Relaxed point defects in ZnPSeAl (R3m)

Each is one defect in a periodic cell, named by the atoms that it adds and removes. Nearby atoms may have rearranged, and its site needn't be the most stable one. Unless it was free, the lattice is the bulk crystal's, which may come from another functional.

Al in place of one P atom (Al15P13Se14Zn14, charge -2), relaxed in r2SCAN+rVV10:
56
Lattice="-9.7886 3.3909 0 -1.9577 10.1726 0 -1.9577 -1.1303 -12.862" pbc="T T T"
Zn -11.726 9.011 -12.86
P -7.837 2.27 -10.564
P -3.92 2.258 -10.57
P -9.816 5.642 -10.618
P -5.867 5.643 -10.6
P -3.913 9.035 -10.551
P -7.83 9.072 -10.62
P -11.738 9.039 -10.543
Al -7.841 6.791 -9.86
Al -3.917 -0.004 -9.829
Al -9.79 3.41 -9.825
Al -5.873 3.4 -9.828
Al -11.74 6.776 -9.824
Al -3.924 6.769 -9.824
Al -9.767 10.178 -9.825
P -5.887 3.31 -7.428
P -9.825 3.362 -7.426
P -2.02 3.441 -7.428
Al -7.825 6.777 -7.41
P -3.867 6.767 -7.425
P -9.794 10.224 -7.427
P -5.798 10.193 -7.43
Al -5.824 1.073 -6.751
Al -1.929 1.194 -6.758
Al -3.98 4.515 -6.758
Al -7.836 4.456 -6.721
Al -5.81 7.933 -6.719
Al -9.825 7.953 -6.74
Al -11.738 11.304 -6.741
Se -1.953 1.141 -4.305
Se -3.942 4.538 -4.304
Se -9.833 7.941 -4.252
Se -11.744 11.306 -4.28
Se -7.824 11.287 -4.296
Se -7.83 4.446 -4.233
Se -5.813 7.944 -4.231
Zn -3.914 2.276 -3.412
Zn -9.768 5.662 -3.419
Zn -5.903 5.664 -3.383
Zn -1.969 5.653 -3.352
Zn -7.825 9.016 -3.396
Zn -3.882 9.065 -3.326
Zn -9.774 12.394 -3.322
Se -3.925 2.298 -1.026
Se -9.815 5.629 -1.026
Se -5.888 5.664 -0.988
Se -1.954 5.655 -0.977
Se -7.829 9.039 -1.002
Se -3.909 9.059 -0.949
Se -9.783 12.401 -0.941
Zn -7.876 6.766 -0.058
Zn -5.884 10.223 -0.059
Zn -9.776 3.392 -0.004
Zn -5.871 3.406 -0.023
Zn -1.947 3.389 -0.03
Zn -3.902 6.773 -0.033

Al in place of one Zn atom (Al15P14Se14Zn13, charge +1), loosely relaxed in r2SCAN+rVV10:
56
Lattice="-9.7886 3.3909 0 -1.9577 10.1726 0 -1.9577 -1.1303 -12.862" pbc="T T T"
P -7.831 2.259 -10.556
P -3.919 2.264 -10.554
P -5.881 5.649 -10.556
P -9.791 5.656 -10.554
P -11.748 9.042 -10.552
P -7.838 9.042 -10.557
P -3.921 9.043 -10.617
Al -3.933 0.011 -9.842
Al -9.772 3.402 -9.846
Al -5.873 3.392 -9.827
Al -11.745 6.783 -9.83
Al -7.829 6.786 -9.828
Al -3.917 6.766 -9.845
Al -9.788 10.174 -9.829
P -9.798 3.389 -7.441
P -5.876 3.388 -7.425
P -1.96 3.392 -7.428
P -7.832 6.78 -7.423
P -3.918 6.789 -7.442
P -9.789 10.168 -7.425
P -5.871 10.171 -7.437
Al -5.871 1.129 -6.721
Al -1.957 1.134 -6.725
Al -7.832 4.519 -6.729
Al -3.915 4.526 -6.73
Al -9.787 7.908 -6.716
Al -5.87 7.914 -6.721
Al -11.742 11.303 -6.732
Se -1.969 1.131 -4.28
Se -7.83 4.523 -4.284
Se -3.923 4.53 -4.291
Se -9.793 7.905 -4.271
Se -5.872 7.925 -4.279
Se -11.752 11.298 -4.289
Se -7.842 11.301 -4.276
Zn -7.843 2.264 -3.396
Zn -3.927 2.274 -3.379
Zn -9.79 5.639 -3.391
Zn -1.961 5.646 -3.374
Zn -5.867 5.664 -3.377
Zn -7.834 9.037 -3.368
Zn -3.901 9.044 -3.387
Se -3.938 2.266 -0.993
Se -9.796 5.634 -0.969
Se -1.955 5.639 -0.989
Se -5.878 5.67 -0.991
Se -7.841 9.047 -0.983
Se -3.904 9.049 -0.963
Se -9.81 12.445 -0.972
Al -9.789 3.393 -0.102
Zn -5.846 3.429 -0.01
Zn -2.003 3.399 -0.007
Zn -3.903 6.736 -0.008
Zn -7.797 6.801 -0.007
Zn -9.799 10.135 -0.005
Zn -5.909 10.203 -0.01

Se in place of one P atom (Al32P31Se33Zn32, charge +1), relaxed in r2SCAN+rVV10:
128
Lattice="-15.6618 0 0 -7.8309 -13.5635 0 -7.8309 4.5212 12.862" pbc="T T T"
P -21.541 -10.157 2.286
P -17.62 -10.172 2.3
P -13.706 -10.171 2.3
P -9.784 -10.159 2.286
P -19.577 -6.782 2.3
P -15.662 -6.782 2.3
P -11.748 -6.782 2.3
P -7.831 -6.774 2.301
P -17.634 -3.395 2.287
P -13.694 -3.393 2.288
P -9.785 -3.391 2.301
P -5.877 -3.391 2.301
Se -15.661 -0.001 2.265
P -11.739 -0.011 2.286
P -7.832 0.003 2.3
P -3.926 -0.01 2.286
Al -17.612 -12.428 3.02
Al -13.715 -12.427 3.02
Al -19.569 -9.037 3.021
Al -15.663 -9.043 3.018
Al -11.757 -9.037 3.02
Al -7.833 -9.024 3.03
Al -17.621 -5.665 3.022
Al -13.705 -5.663 3.021
Al -9.793 -5.652 3.022
Al -5.872 -5.651 3.022
Al -11.735 -2.269 3.03
Al -7.832 -2.258 3.022
Al -3.929 -2.268 3.031
Al -21.425 -12.367 3.057
Al -9.9 -12.37 3.057
Al -15.665 -2.389 3.059
P -23.492 -9.032 5.43
P -19.575 -9.038 5.427
P -15.662 -9.039 5.426
P -11.748 -9.037 5.426
P -17.619 -5.651 5.428
P -13.704 -5.651 5.427
P -21.535 -5.648 5.429
P -9.789 -5.648 5.429
P -19.582 -2.26 5.431
P -15.66 -2.254 5.437
P -11.742 -2.261 5.429
P -7.832 -2.255 5.429
P -17.616 1.132 5.435
P -13.708 1.132 5.435
P -9.785 1.136 5.427
P -5.875 1.135 5.426
Al -23.494 -11.283 6.146
Al -19.566 -11.295 6.14
Al -15.661 -11.297 6.139
Al -11.758 -11.293 6.14
Al -21.531 -7.906 6.14
Al -17.617 -7.912 6.139
Al -13.707 -7.912 6.139
Al -9.793 -7.906 6.14
Al -19.579 -4.524 6.139
Al -15.662 -4.533 6.141
Al -11.746 -4.525 6.139
Al -7.832 -4.517 6.137
Al -17.634 -1.136 6.144
Al -13.689 -1.135 6.146
Al -9.786 -1.125 6.139
Al -5.879 -1.126 6.139
Se -25.45 -7.91 8.573
Se -21.536 -7.91 8.573
Se -17.62 -7.912 8.576
Se -13.705 -7.912 8.577
Se -23.493 -4.521 8.572
Se -19.579 -4.521 8.573
Se -15.662 -4.517 8.571
Se -11.745 -4.521 8.573
Se -21.537 -1.132 8.573
Se -17.619 -1.13 8.574
Se -13.705 -1.13 8.575
Se -9.788 -1.132 8.573
Se -19.574 2.257 8.571
Se -15.662 2.26 8.575
Se -11.75 2.258 8.57
Se -7.831 2.26 8.576
Zn -25.451 -10.166 9.496
Zn -21.534 -10.165 9.497
Zn -17.624 -10.174 9.48
Zn -13.701 -10.173 9.48
Zn -23.493 -6.777 9.499
Zn -19.58 -6.778 9.492
Zn -15.662 -6.777 9.481
Zn -11.744 -6.778 9.491
Zn -21.538 -3.391 9.499
Zn -17.625 -3.392 9.497
Zn -13.7 -3.392 9.497
Zn -9.786 -3.391 9.499
Zn -19.582 -0.001 9.497
Zn -15.662 0.002 9.505
Zn -11.742 -0.001 9.497
Zn -7.831 -0.002 9.492
Se -27.399 -6.778 11.874
Se -23.495 -6.786 11.88
Se -19.59 -6.778 11.875
Se -15.663 -6.747 11.876
Se -25.452 -3.396 11.88
Se -21.537 -3.395 11.88
Se -17.622 -3.384 11.878
Se -13.704 -3.384 11.879
Se -23.494 -0.018 11.875
Se -19.573 -0.009 11.879
Se -15.664 -0.003 11.884
Se -11.755 -0.008 11.878
Se -21.507 3.369 11.875
Se -17.613 3.383 11.878
Se -13.714 3.384 11.879
Se -9.82 3.369 11.875
Zn -15.663 -9.042 12.594
Zn -27.381 -9.025 12.815
Zn -23.495 -9.036 12.834
Zn -19.607 -9.025 12.815
Zn -25.44 -5.646 12.834
Zn -21.548 -5.646 12.834
Zn -17.651 -5.635 12.816
Zn -13.675 -5.634 12.816
Zn -23.495 -2.276 12.834
Zn -19.586 -2.266 12.834
Zn -15.663 -2.257 12.835
Zn -11.74 -2.264 12.834
Zn -21.539 1.096 12.817
Zn -17.619 1.128 12.836
Zn -13.708 1.128 12.836
Zn -9.788 1.096 12.816

P in place of one Se atom (Al32P33Se31Zn32, charge -1), relaxed in r2SCAN+rVV10:
128
Lattice="-15.6618 0 0 -7.8309 -13.5635 0 -7.8309 4.5212 12.862" pbc="T T T"
P -21.533 -10.173 2.305
P -17.616 -10.173 2.289
P -13.705 -10.173 2.289
P -9.789 -10.173 2.306
P -19.574 -6.784 2.302
P -15.66 -6.786 2.289
P -11.748 -6.783 2.302
P -7.83 -6.781 2.312
P -17.618 -3.394 2.304
P -13.703 -3.393 2.305
P -9.787 -3.392 2.312
P -5.872 -3.393 2.312
P -15.661 -0.001 2.303
P -11.745 0 2.305
P -7.83 0.001 2.303
P -3.915 -0.001 2.305
Al -21.533 -12.434 3.022
Al -17.616 -12.43 3.02
Al -13.706 -12.431 3.02
Al -9.79 -12.434 3.022
Al -19.571 -9.044 3.019
Al -15.661 -9.045 3.012
Al -11.752 -9.044 3.018
Al -7.83 -9.042 3.028
Al -17.615 -5.658 3.018
Al -13.707 -5.658 3.019
Al -9.791 -5.655 3.037
Al -5.869 -5.655 3.037
Al -15.661 -2.264 3.021
Al -11.745 -2.262 3.028
Al -7.83 -2.259 3.037
Al -3.916 -2.264 3.028
P -23.49 -9.04 5.435
P -19.576 -9.038 5.429
P -15.66 -9.04 5.423
P -11.746 -9.037 5.428
P -17.619 -5.651 5.428
P -21.54 -5.644 5.432
P -13.7 -5.65 5.429
P -9.782 -5.647 5.431
P -19.574 -2.259 5.436
P -15.66 -2.262 5.431
P -11.746 -2.258 5.435
P -7.829 -2.266 5.431
P -17.622 1.134 5.432
P -13.699 1.136 5.432
P -9.784 1.129 5.43
P -5.874 1.131 5.429
Al -23.493 -11.3 6.142
Al -19.569 -11.299 6.138
Al -15.661 -11.3 6.137
Al -11.752 -11.297 6.138
Al -17.617 -7.912 6.137
Al -13.705 -7.911 6.137
Al -15.66 -4.527 6.138
Al -17.619 -1.13 6.142
Al -13.702 -1.128 6.142
Al -21.532 -7.899 6.151
Al -9.79 -7.901 6.152
Al -19.583 -4.528 6.152
Al -11.736 -4.526 6.153
Al -9.777 -1.135 6.153
Al -5.882 -1.134 6.152
Al -7.831 -4.521 6.252
Se -25.436 -7.912 8.581
Se -21.546 -7.912 8.58
Se -17.621 -7.912 8.574
Se -13.702 -7.913 8.574
P -23.492 -4.519 8.561
Se -19.582 -4.51 8.581
Se -15.661 -4.523 8.575
Se -11.739 -4.511 8.581
Se -21.526 -1.145 8.581
Se -17.619 -1.13 8.58
Se -13.703 -1.132 8.58
Se -9.795 -1.143 8.582
Se -19.577 2.259 8.575
Se -15.661 2.26 8.58
Se -11.745 2.26 8.575
Se -7.831 2.255 8.574
Zn -23.491 -6.613 9.441
Zn -25.305 -3.473 9.443
Zn -21.679 -3.474 9.443
Zn -25.452 -10.155 9.498
Zn -21.533 -10.154 9.499
Zn -17.617 -10.171 9.498
Zn -13.705 -10.172 9.498
Zn -19.592 -6.771 9.485
Zn -15.661 -6.782 9.498
Zn -11.73 -6.771 9.484
Zn -17.632 -3.398 9.5
Zn -13.689 -3.4 9.5
Zn -19.592 -0.006 9.499
Zn -15.661 0.001 9.505
Zn -11.731 -0.006 9.499
Zn -7.828 -0.02 9.483
Se -27.4 -6.784 11.877
Se -23.493 -6.796 11.852
Se -19.584 -6.785 11.878
Se -15.661 -6.786 11.885
Se -25.457 -3.392 11.853
Se -21.527 -3.392 11.854
Se -17.619 -3.395 11.887
Se -13.703 -3.395 11.886
Se -23.49 -0.015 11.877
Se -19.573 -0.007 11.887
Se -15.662 -0.006 11.89
Se -11.747 -0.008 11.886
Se -21.532 3.383 11.884
Se -17.617 3.384 11.885
Se -13.706 3.383 11.886
Se -9.79 3.382 11.884
Zn -27.402 -9.036 12.836
Zn -23.492 -9.022 12.833
Zn -19.581 -9.039 12.835
Zn -15.66 -9.046 12.835
Zn -17.63 -5.656 12.836
Zn -13.693 -5.656 12.836
Zn -25.421 -5.639 12.812
Zn -21.563 -5.639 12.812
Zn -27.387 -2.276 12.832
Zn -23.492 -2.296 12.812
Zn -19.596 -2.275 12.833
Zn -15.661 -2.267 12.846
Zn -21.538 1.118 12.835
Zn -17.621 1.13 12.847
Zn -13.699 1.128 12.846
Zn -9.78 1.116 12.834
